Relaxed point defects in BaCa2Zn2 (Cmmm)

Each is one defect in a periodic cell, named by the atoms that it adds and removes. Nearby atoms may have rearranged, and its site needn't be the most stable one. Unless it was free, the lattice is the bulk crystal's, which may come from another functional.

One Zn vacancy (Ba12Ca24Zn23), relaxed in r2SCAN:
59
Lattice="-13.461 0 0 6.7305 8.3997 8.8924 -6.7305 8.3997 -8.8924" pbc="T T T"
Zn -6.73 4.855 -4.457
Ba -6.73 8.41 -4.504
Zn -15.698 11.884 -4.456
Zn -11.224 11.884 -4.456
Zn -6.73 11.904 -4.541
Zn -15.683 4.83 -4.391
Zn -11.239 4.83 -4.391
Ba -15.686 8.354 -4.421
Ba -11.236 8.354 -4.421
Ca -11.16 2.682 -2.178
Ca -6.73 2.671 -2.223
Ca -2.301 2.682 -2.178
Ca -8.944 5.685 -2.241
Ca -4.517 5.685 -2.241
Ca -13.461 11.089 -2.216
Ca -8.955 11.075 -2.246
Ca -4.506 11.075 -2.246
Ca -6.73 14.046 -2.242
Ca -11.195 14.063 -2.242
Ca -2.266 14.063 -2.242
Ca -13.461 5.632 -2.058
Zn -8.95 3.509 0
Zn -4.511 3.509 0
Zn -6.73 4.818 0
Zn -11.096 4.97 0
Zn -2.365 4.97 0
Ba -6.73 8.334 0
Ba -11.192 8.423 0
Ba -2.269 8.423 0
Zn -11.21 11.915 0
Zn -6.73 11.881 0
Zn -2.251 11.915 0
Zn -8.969 13.238 0
Zn -4.492 13.238 0
Zn 0 13.255 0
Ba 0 16.676 0
Ba -8.96 16.758 0
Ba -4.501 16.758 0
Ca 0 5.632 2.058
Ca -11.16 2.682 2.178
Ca -6.73 2.671 2.223
Ca -2.301 2.682 2.178
Ca -8.944 5.685 2.241
Ca -4.517 5.685 2.241
Ca -8.955 11.075 2.246
Ca -4.506 11.075 2.246
Ca 0 11.089 2.216
Ca -6.73 14.046 2.242
Ca -11.195 14.063 2.242
Ca -2.266 14.063 2.242
Zn -2.222 4.83 4.391
Zn 2.222 4.83 4.391
Ba -2.225 8.354 4.421
Ba 2.225 8.354 4.421
Zn -6.73 4.855 4.457
Ba -6.73 8.41 4.504
Zn -6.73 11.904 4.541
Zn -2.237 11.884 4.456
Zn 2.237 11.884 4.456

One Ba vacancy (Ba11Ca24Zn24), relaxed in r2SCAN:
59
Lattice="-13.461 0 0 6.7305 8.3997 8.8924 -6.7305 8.3997 -8.8924" pbc="T T T"
Zn -6.73 4.874 -4.451
Ba -6.73 8.4 -4.45
Zn -6.73 11.925 -4.451
Zn -15.711 4.869 -4.44
Zn -11.211 4.869 -4.44
Ba -15.709 8.4 -4.432
Ba -11.213 8.4 -4.432
Zn -15.711 11.93 -4.44
Zn -11.211 11.93 -4.44
Ca -11.271 2.695 -2.183
Ca -6.73 2.681 -2.219
Ca -2.19 2.695 -2.183
Ca -13.461 5.731 -2.244
Ca -8.969 5.686 -2.221
Ca -4.492 5.686 -2.221
Ca -13.461 11.068 -2.244
Ca -8.969 11.114 -2.221
Ca -4.492 11.114 -2.221
Ca -11.271 14.104 -2.183
Ca -6.73 14.119 -2.219
Ca -2.19 14.104 -2.183
Ba -9.006 0 0
Ba -4.455 0 0
Zn -8.985 3.503 0
Zn -4.476 3.503 0
Zn 0 3.657 0
Zn -11.203 4.902 0
Zn -6.73 4.852 0
Zn -2.258 4.902 0
Ba -11.211 8.4 0
Ba -6.73 8.4 0
Ba -2.25 8.4 0
Zn -11.203 11.898 0
Zn -6.73 11.948 0
Zn -2.258 11.898 0
Zn 0 13.143 0
Zn -8.985 13.297 0
Zn -4.476 13.297 0
Ca -11.271 2.695 2.183
Ca -6.73 2.681 2.219
Ca -2.19 2.695 2.183
Ca -8.969 5.686 2.221
Ca -4.492 5.686 2.221
Ca 0 5.731 2.244
Ca -8.969 11.114 2.221
Ca -4.492 11.114 2.221
Ca 0 11.068 2.244
Ca -11.271 14.104 2.183
Ca -6.73 14.119 2.219
Ca -2.19 14.104 2.183
Zn -2.25 4.869 4.44
Zn 2.25 4.869 4.44
Ba -2.248 8.4 4.432
Ba 2.248 8.4 4.432
Zn -2.25 11.93 4.44
Zn 2.25 11.93 4.44
Zn -6.73 4.874 4.451
Ba -6.73 8.4 4.45
Zn -6.73 11.925 4.451

One Ca vacancy (Ba12Ca23Zn24), relaxed in r2SCAN:
59
Lattice="-13.461 0 0 6.7305 8.3997 8.8924 -6.7305 8.3997 -8.8924" pbc="T T T"
Zn -15.722 4.879 -4.485
Zn -11.2 4.879 -4.485
Ba -15.753 8.443 -4.463
Ba -11.169 8.443 -4.463
Ba -6.73 8.476 -4.475
Zn -6.73 4.905 -4.441
Zn -15.71 11.933 -4.447
Zn -11.212 11.933 -4.447
Zn -6.73 12.106 -4.442
Ca -13.461 5.714 -2.363
Ca -11.214 2.686 -2.288
Ca -2.247 2.686 -2.288
Ca -8.955 5.715 -2.258
Ca -4.506 5.715 -2.258
Ca -6.73 2.678 -2.249
Ca -13.461 11.078 -2.197
Ca -8.978 11.086 -2.158
Ca -4.483 11.086 -2.158
Ca -11.236 14.115 -2.188
Ca -2.225 14.115 -2.188
Ca -6.73 14.114 -2.084
Zn -11.184 4.861 -0.141
Zn -2.277 4.861 -0.141
Ba -9.022 0.043 0.017
Ba -4.439 0.043 0.017
Ba 0 0.076 0.029
Zn -8.979 3.533 0.001
Zn -4.482 3.533 0.001
Zn -13.461 3.707 -0.004
Zn -6.73 4.835 -0.034
Ba -6.73 8.375 -0.003
Zn -11.23 11.899 0.019
Zn -2.231 11.899 0.019
Zn -13.461 13.304 -0.006
Zn -8.992 13.279 0.039
Zn -4.469 13.279 0.039
Ba -11.295 8.302 0.05
Ba -2.166 8.302 0.05
Zn -6.73 11.891 0.058
Ca -6.73 2.687 2.223
Ca -11.311 2.889 2.223
Ca -2.15 2.889 2.223
Ca -8.899 5.687 2.223
Ca -4.562 5.687 2.223
Ca -9.007 11.053 2.223
Ca -4.454 11.053 2.223
Ca 0 11.144 2.223
Ca -11.239 14.109 2.223
Ca -6.73 14.119 2.223
Ca -2.222 14.109 2.223
Ba -2.166 8.302 4.396
Ba 2.166 8.302 4.396
Ba -6.73 8.375 4.449
Zn -6.73 11.891 4.388
Zn -2.231 11.899 4.428
Zn 2.231 11.899 4.428
Zn -6.73 4.835 4.481
Zn -2.277 4.861 4.587
Zn 2.277 4.861 4.587
